Relaxed structures from a DFT study of N2 adsorbed on Ru(0001) precovered with 1.3 PhEt per nm²

They can include metastable forms and reference structures, such as a clean host or a free molecule. Learned potentials proposed many of the starting structures, and made any amorphous part.

A slab (C16H20N2Ru100), relaxed in rev-vdW-DF2 with the first 50 atoms held:
138
Lattice="13.5531 0 0 -6.7765 11.7373 0 0 0 25" pbc="T T F"
Ru 0 1.565 6
Ru 2.711 1.565 6
Ru 5.421 1.565 6
Ru 8.132 1.565 6
Ru 10.842 1.565 6
Ru -1.355 3.912 6
Ru 1.355 3.912 6
Ru 4.066 3.912 6
Ru 6.777 3.912 6
Ru 9.487 3.912 6
Ru -2.711 6.26 6
Ru 0 6.26 6
Ru 2.711 6.26 6
Ru 5.421 6.26 6
Ru 8.132 6.26 6
Ru -4.066 8.607 6
Ru -1.355 8.607 6
Ru 1.355 8.607 6
Ru 4.066 8.607 6
Ru 6.776 8.607 6
Ru -5.421 10.955 6
Ru -2.711 10.955 6
Ru 0 10.955 6
Ru 2.711 10.955 6
Ru 5.421 10.955 6
Ru 1.355 0.782 8.138
Ru 4.066 0.782 8.138
Ru 6.777 0.782 8.138
Ru 9.487 0.782 8.138
Ru 12.198 0.782 8.138
Ru 0 3.13 8.138
Ru 2.711 3.13 8.138
Ru 5.421 3.13 8.138
Ru 8.132 3.13 8.138
Ru 10.843 3.13 8.138
Ru -1.355 5.477 8.138
Ru 1.355 5.477 8.138
Ru 4.066 5.477 8.138
Ru 6.777 5.477 8.138
Ru 9.487 5.477 8.138
Ru -2.711 7.825 8.138
Ru 0 7.825 8.138
Ru 2.711 7.825 8.138
Ru 5.421 7.825 8.138
Ru 8.132 7.825 8.138
Ru -4.066 10.172 8.138
Ru -1.355 10.172 8.138
Ru 1.355 10.172 8.138
Ru 4.066 10.172 8.138
Ru 6.777 10.172 8.138
Ru 8.128 1.564 10.248
Ru 6.781 8.605 10.244
Ru 0.005 1.567 10.26
Ru 2.705 1.569 10.273
Ru 5.415 1.569 10.273
Ru 10.84 1.572 10.275
Ru -1.351 3.913 10.285
Ru 1.353 3.917 10.266
Ru 4.064 3.913 10.285
Ru 6.777 3.907 10.297
Ru 9.495 3.91 10.274
Ru -2.712 6.265 10.268
Ru 0.004 6.261 10.278
Ru 2.707 6.256 10.258
Ru 5.425 6.264 10.285
Ru 8.132 6.263 10.268
Ru -4.072 8.607 10.277
Ru -1.36 8.607 10.287
Ru 1.353 8.609 10.281
Ru 4.063 8.614 10.268
Ru -5.42 10.951 10.277
Ru -2.71 10.955 10.281
Ru 0.005 10.957 10.279
Ru 2.7 10.956 10.289
Ru 5.415 10.955 10.259
Ru 4.029 0.746 12.325
Ru 1.339 0.803 12.319
Ru 12.229 0.805 12.317
Ru -0.025 3.123 12.331
Ru 5.408 3.159 12.337
Ru 10.894 3.152 12.341
Ru -1.35 5.481 12.335
Ru 1.343 5.503 12.331
Ru 4.061 5.479 12.323
Ru 6.769 5.465 12.335
Ru 9.529 5.479 12.326
Ru -2.669 7.81 12.336
Ru 0.005 7.825 12.341
Ru 2.683 7.812 12.329
Ru -1.383 10.143 12.334
Ru -4.038 10.188 12.35
Ru 4.056 10.163 12.327
Ru 6.715 0.771 12.442
Ru 9.518 0.767 12.364
Ru 8.139 3.144 12.371
Ru 5.398 7.817 12.367
Ru 8.174 7.782 12.445
Ru 1.367 10.118 12.36
Ru 6.775 10.207 12.357
Ru 2.703 3.137 12.472
C 8.171 0.006 14.394
N 2.661 3.204 14.42
C 8.07 9.385 14.396
C 9.373 0.807 14.501
C 6.762 2.015 14.486
C 9.242 2.241 14.489
C 7.947 2.862 14.511
C 7.011 7.17 14.48
C 5.69 7.78 14.511
C 5.595 9.213 14.477
C 6.78 10.037 14.493
C 6.849 0.581 14.589
H 9.577 5.441 14.63
C 8.221 7.951 14.59
H 3.978 0.669 14.688
H -4.605 9.999 14.669
H 1.493 10.675 14.663
H 5.821 2.491 14.795
H 10.111 2.839 14.793
H 7.059 6.115 14.782
H 4.644 9.669 14.782
H -1.077 10.513 14.82
H 10.274 0.364 14.933
H 4.866 7.204 14.94
H -3.205 7.883 14.883
H 6.727 11.04 14.924
H 7.849 3.85 14.964
C -4.119 7.491 15.381
C -0.933 11.478 15.358
N 2.652 3.245 15.545
C 4.496 0.385 15.63
C 9.574 5.994 15.598
H -3.023 5.76 16.087
H 4.58 1.29 16.248
H 8.759 5.589 16.219
H -2.947 11.417 16.151
H -0.465 11.205 16.324
H -4.157 7.99 16.37

A slab (C16H20N2Ru100), relaxed in rev-vdW-DF2 with the first 50 atoms held:
138
Lattice="13.5531 0 0 -6.7765 11.7373 0 0 0 25" pbc="T T F"
Ru 0 1.565 6
Ru 2.711 1.565 6
Ru 5.421 1.565 6
Ru 8.132 1.565 6
Ru 10.842 1.565 6
Ru -1.355 3.912 6
Ru 1.355 3.912 6
Ru 4.066 3.912 6
Ru 6.777 3.912 6
Ru 9.487 3.912 6
Ru -2.711 6.26 6
Ru 0 6.26 6
Ru 2.711 6.26 6
Ru 5.421 6.26 6
Ru 8.132 6.26 6
Ru -4.066 8.607 6
Ru -1.355 8.607 6
Ru 1.355 8.607 6
Ru 4.066 8.607 6
Ru 6.776 8.607 6
Ru -5.421 10.955 6
Ru -2.711 10.955 6
Ru 0 10.955 6
Ru 2.711 10.955 6
Ru 5.421 10.955 6
Ru 1.355 0.782 8.138
Ru 4.066 0.782 8.138
Ru 6.777 0.782 8.138
Ru 9.487 0.782 8.138
Ru 12.198 0.782 8.138
Ru 0 3.13 8.138
Ru 2.711 3.13 8.138
Ru 5.421 3.13 8.138
Ru 8.132 3.13 8.138
Ru 10.843 3.13 8.138
Ru -1.355 5.477 8.138
Ru 1.355 5.477 8.138
Ru 4.066 5.477 8.138
Ru 6.777 5.477 8.138
Ru 9.487 5.477 8.138
Ru -2.711 7.825 8.138
Ru 0 7.825 8.138
Ru 2.711 7.825 8.138
Ru 5.421 7.825 8.138
Ru 8.132 7.825 8.138
Ru -4.066 10.172 8.138
Ru -1.355 10.172 8.138
Ru 1.355 10.172 8.138
Ru 4.066 10.172 8.138
Ru 6.777 10.172 8.138
Ru 6.775 3.914 10.245
Ru -5.424 10.958 10.243
Ru 0.002 1.561 10.274
Ru 2.707 1.563 10.265
Ru 5.428 1.565 10.293
Ru 8.127 1.56 10.271
Ru 10.84 1.566 10.28
Ru -1.352 3.913 10.283
Ru 1.351 3.911 10.266
Ru 4.06 3.918 10.279
Ru 9.484 3.917 10.279
Ru -2.711 6.256 10.286
Ru -0.002 6.265 10.279
Ru 2.707 6.264 10.287
Ru 5.416 6.258 10.274
Ru 8.134 6.252 10.291
Ru -4.072 8.602 10.273
Ru -1.35 8.609 10.258
Ru 1.353 8.604 10.268
Ru 4.059 8.613 10.26
Ru 6.779 8.601 10.261
Ru -2.713 10.954 10.282
Ru 0.003 10.954 10.283
Ru 2.712 10.953 10.276
Ru 5.426 10.954 10.281
Ru 4.076 0.774 12.338
Ru 6.752 0.755 12.346
Ru 9.539 0.769 12.321
Ru 12.166 0.806 12.348
Ru 10.887 3.119 12.33
Ru -0.007 3.171 12.332
Ru 2.685 3.163 12.323
Ru -1.353 5.478 12.344
Ru 1.356 5.473 12.338
Ru 4.018 5.508 12.344
Ru -2.685 7.803 12.33
Ru -0.015 7.806 12.333
Ru 2.728 7.809 12.332
Ru 5.381 7.839 12.32
Ru 8.14 7.811 12.335
Ru -1.343 10.164 12.324
Ru 4.065 10.156 12.325
Ru 1.354 0.832 12.412
Ru 5.392 3.119 12.367
Ru 8.179 3.099 12.418
Ru 6.771 5.506 12.368
Ru 9.534 5.502 12.357
Ru 6.754 10.15 12.369
Ru -4.039 10.151 12.362
Ru 1.363 10.169 12.476
C 2.618 0.003 14.425
C 0.155 0.059 14.441
C 6.896 2.411 14.436
C 8.124 4.543 14.439
N 1.363 10.211 14.427
C 5.63 3.117 14.509
C 5.642 4.555 14.483
C 6.881 5.287 14.508
C -5.436 9.615 14.475
C -4.166 10.294 14.507
C 6.878 10.349 14.51
C 1.402 0.786 14.551
C 8.162 3.101 14.561
H 3.559 0.502 14.713
H 12.794 0.604 14.73
H 6.887 1.347 14.729
H 9.044 5.083 14.719
H 4.727 5.083 14.782
H 8.099 8.559 14.777
H 9.391 1.383 14.946
H 2.3 2.703 14.928
H -3.3 9.783 14.934
H 5.992 9.879 14.944
H 4.774 2.608 14.958
H 0.54 2.693 15.028
H 10.257 2.925 14.987
H 6.891 6.285 14.954
C 1.439 2.102 15.291
C 9.308 2.436 15.285
N 1.356 10.275 15.55
C 1.528 1.917 16.811
C 9.142 2.483 16.809
H 2.436 1.361 17.091
H 8.226 1.96 17.121
H 0.66 1.355 17.189
H 9.082 3.522 17.166
H 9.994 1.998 17.308
H 1.551 2.891 17.322

A slab (C16H20N2Ru100), relaxed in rev-vdW-DF2 with the first 50 atoms held:
138
Lattice="13.5531 0 0 -6.7765 11.7373 0 0 0 25" pbc="T T F"
Ru 0 1.565 6
Ru 2.711 1.565 6
Ru 5.421 1.565 6
Ru 8.132 1.565 6
Ru 10.842 1.565 6
Ru -1.355 3.912 6
Ru 1.355 3.912 6
Ru 4.066 3.912 6
Ru 6.777 3.912 6
Ru 9.487 3.912 6
Ru -2.711 6.26 6
Ru 0 6.26 6
Ru 2.711 6.26 6
Ru 5.421 6.26 6
Ru 8.132 6.26 6
Ru -4.066 8.607 6
Ru -1.355 8.607 6
Ru 1.355 8.607 6
Ru 4.066 8.607 6
Ru 6.776 8.607 6
Ru -5.421 10.955 6
Ru -2.711 10.955 6
Ru 0 10.955 6
Ru 2.711 10.955 6
Ru 5.421 10.955 6
Ru 1.355 0.782 8.138
Ru 4.066 0.782 8.138
Ru 6.777 0.782 8.138
Ru 9.487 0.782 8.138
Ru 12.198 0.782 8.138
Ru 0 3.13 8.138
Ru 2.711 3.13 8.138
Ru 5.421 3.13 8.138
Ru 8.132 3.13 8.138
Ru 10.843 3.13 8.138
Ru -1.355 5.477 8.138
Ru 1.355 5.477 8.138
Ru 4.066 5.477 8.138
Ru 6.777 5.477 8.138
Ru 9.487 5.477 8.138
Ru -2.711 7.825 8.138
Ru 0 7.825 8.138
Ru 2.711 7.825 8.138
Ru 5.421 7.825 8.138
Ru 8.132 7.825 8.138
Ru -4.066 10.172 8.138
Ru -1.355 10.172 8.138
Ru 1.355 10.172 8.138
Ru 4.066 10.172 8.138
Ru 6.777 10.172 8.138
Ru 0.002 6.266 10.244
Ru -5.424 10.956 10.249
Ru -0.002 1.558 10.29
Ru 2.716 1.559 10.275
Ru 5.426 1.567 10.288
Ru 8.135 1.567 10.277
Ru 10.842 1.562 10.283
Ru -1.347 3.909 10.27
Ru 1.353 3.906 10.256
Ru 4.069 3.918 10.261
Ru 6.778 3.907 10.266
Ru 9.48 3.915 10.256
Ru -2.707 6.262 10.283
Ru 2.706 6.259 10.28
Ru 5.422 6.254 10.277
Ru 8.131 6.258 10.282
Ru -4.072 8.61 10.293
Ru -1.351 8.604 10.268
Ru 1.354 8.602 10.277
Ru 4.067 8.608 10.283
Ru 6.779 8.602 10.274
Ru -2.702 10.958 10.276
Ru 0.004 10.951 10.269
Ru 2.714 10.955 10.282
Ru 5.428 10.956 10.28
Ru 4.117 0.805 12.344
Ru 6.778 0.781 12.337
Ru 9.495 0.787 12.338
Ru -0.005 3.125 12.33
Ru 2.75 3.143 12.319
Ru 5.402 3.113 12.33
Ru 8.151 3.102 12.331
Ru 10.817 3.109 12.325
Ru 4.068 5.458 12.324
Ru 9.477 5.467 12.32
Ru -2.726 7.819 12.344
Ru 2.741 7.842 12.339
Ru 5.37 7.813 12.327
Ru 8.155 7.797 12.337
Ru -1.329 10.2 12.327
Ru 1.361 10.213 12.335
Ru 4.035 10.167 12.332
Ru 1.36 0.817 12.366
Ru 12.155 0.818 12.359
Ru -1.383 5.455 12.363
Ru 1.378 5.459 12.364
Ru 0.015 7.876 12.436
Ru 6.745 10.122 12.441
Ru -4.042 10.165 12.369
Ru 6.778 5.461 12.472
C 0.045 0.029 14.397
N 6.814 5.39 14.419
C -1.334 7.026 14.401
C 1.341 0.67 14.502
C -0.023 4.922 14.474
C -1.302 5.58 14.504
C 1.203 5.678 14.503
C 1.12 7.13 14.474
C 7.861 9.542 14.489
C -4.365 10.145 14.512
C -4.259 11.577 14.485
C -0.136 7.832 14.585
C 6.661 10.333 14.589
H 12.723 0.648 14.668
H -2.289 7.505 14.684
H 5.306 7.804 14.679
H 1.521 10.167 14.669
H 3.471 0.295 14.782
H 0.012 3.866 14.777
H 2.031 7.673 14.762
H 7.802 8.489 14.798
H -1.021 9.775 14.836
H 4.525 10.245 14.822
H 1.409 1.672 14.933
H -2.166 5.057 14.921
H 2.093 5.224 14.946
H -3.553 9.572 14.966
C -0.285 9.128 15.365
C 5.431 9.881 15.359
N 6.845 5.361 15.544
C 5.312 8.391 15.624
C 0.99 9.918 15.614
H 4.365 8.163 16.135
H 0.763 10.877 16.102
H 6.133 8.008 16.247
H 1.7 9.366 16.249
H -0.747 8.88 16.341
H 5.431 10.419 16.328

A slab (C16H20N2Ru100), relaxed in rev-vdW-DF2 with the first 50 atoms held:
138
Lattice="13.5531 0 0 -6.7765 11.7373 0 0 0 25" pbc="T T F"
Ru 0 1.565 6
Ru 2.711 1.565 6
Ru 5.421 1.565 6
Ru 8.132 1.565 6
Ru 10.842 1.565 6
Ru -1.355 3.912 6
Ru 1.355 3.912 6
Ru 4.066 3.912 6
Ru 6.777 3.912 6
Ru 9.487 3.912 6
Ru -2.711 6.26 6
Ru 0 6.26 6
Ru 2.711 6.26 6
Ru 5.421 6.26 6
Ru 8.132 6.26 6
Ru -4.066 8.607 6
Ru -1.355 8.607 6
Ru 1.355 8.607 6
Ru 4.066 8.607 6
Ru 6.776 8.607 6
Ru -5.421 10.955 6
Ru -2.711 10.955 6
Ru 0 10.955 6
Ru 2.711 10.955 6
Ru 5.421 10.955 6
Ru 1.355 0.782 8.138
Ru 4.066 0.782 8.138
Ru 6.777 0.782 8.138
Ru 9.487 0.782 8.138
Ru 12.198 0.782 8.138
Ru 0 3.13 8.138
Ru 2.711 3.13 8.138
Ru 5.421 3.13 8.138
Ru 8.132 3.13 8.138
Ru 10.843 3.13 8.138
Ru -1.355 5.477 8.138
Ru 1.355 5.477 8.138
Ru 4.066 5.477 8.138
Ru 6.777 5.477 8.138
Ru 9.487 5.477 8.138
Ru -2.711 7.825 8.138
Ru 0 7.825 8.138
Ru 2.711 7.825 8.138
Ru 5.421 7.825 8.138
Ru 8.132 7.825 8.138
Ru -4.066 10.172 8.138
Ru -1.355 10.172 8.138
Ru 1.355 10.172 8.138
Ru 4.066 10.172 8.138
Ru 6.777 10.172 8.138
Ru 1.355 3.915 10.242
Ru -4.069 8.607 10.245
Ru 0.005 1.563 10.273
Ru 2.711 1.56 10.266
Ru 5.421 1.566 10.259
Ru 8.134 1.565 10.269
Ru 10.842 1.561 10.271
Ru -1.35 3.915 10.278
Ru 4.065 3.916 10.28
Ru 6.776 3.906 10.274
Ru 9.485 3.911 10.291
Ru -2.715 6.26 10.288
Ru 0.003 6.258 10.266
Ru 2.71 6.253 10.275
Ru 5.421 6.263 10.276
Ru 8.138 6.263 10.278
Ru -1.353 8.615 10.283
Ru 1.359 8.608 10.273
Ru 4.066 8.605 10.281
Ru 6.778 8.609 10.28
Ru -5.423 10.948 10.29
Ru -2.698 10.957 10.266
Ru 0.004 10.957 10.28
Ru 2.704 10.961 10.267
Ru 5.422 10.954 10.285
Ru 1.354 0.771 12.332
Ru 4.073 0.799 12.311
Ru 9.52 0.786 12.333
Ru 12.174 0.755 12.33
Ru 5.439 3.134 12.322
Ru 8.139 3.15 12.334
Ru 10.813 3.123 12.329
Ru 6.748 5.441 12.33
Ru -1.363 5.472 12.343
Ru 4.109 5.495 12.348
Ru 5.377 7.82 12.333
Ru 0.024 7.853 12.321
Ru 2.718 7.866 12.331
Ru 1.367 10.146 12.33
Ru -1.321 10.178 12.336
Ru 4.065 10.171 12.34
Ru -0.026 3.107 12.373
Ru 2.736 3.115 12.364
Ru 9.494 5.423 12.353
Ru 1.36 5.525 12.411
Ru -2.684 7.814 12.364
Ru 8.089 7.798 12.411
Ru -4.053 10.207 12.373
Ru 6.73 10.201 12.357
Ru 6.778 0.786 12.472
N 6.776 0.764 14.424
C 0.078 4.727 14.424
C 2.542 4.715 14.442
C 9.392 7.15 14.437
C 8.136 9.267 14.432
C 1.296 2.569 14.482
C 0.049 3.282 14.519
C 2.558 3.267 14.506
C -2.904 7.869 14.508
C -2.936 9.31 14.487
C -4.184 10.022 14.517
C 1.316 5.477 14.55
C 8.116 7.823 14.552
H 3.471 5.235 14.729
H -0.848 5.253 14.712
H 9.412 6.084 14.72
H 7.208 9.795 14.712
H 1.284 1.512 14.781
H -2.028 9.847 14.793
H -0.836 2.796 14.935
H 3.428 2.775 14.948
H 0.46 7.408 14.948
H -4.209 11.025 14.95
H 6.926 6.087 14.981
H -2.042 7.372 14.961
H 2.221 7.367 15.015
H 6.021 7.608 14.971
C 1.317 6.792 15.293
C 6.98 7.151 15.288
N 6.761 0.736 15.549
C 1.254 6.605 16.815
C 7.135 7.254 16.811
H 0.342 6.064 17.111
H 8.069 6.777 17.146
H 7.155 8.305 17.135
H 2.119 6.027 17.174
H 6.298 6.756 17.322
H 1.256 7.578 17.327
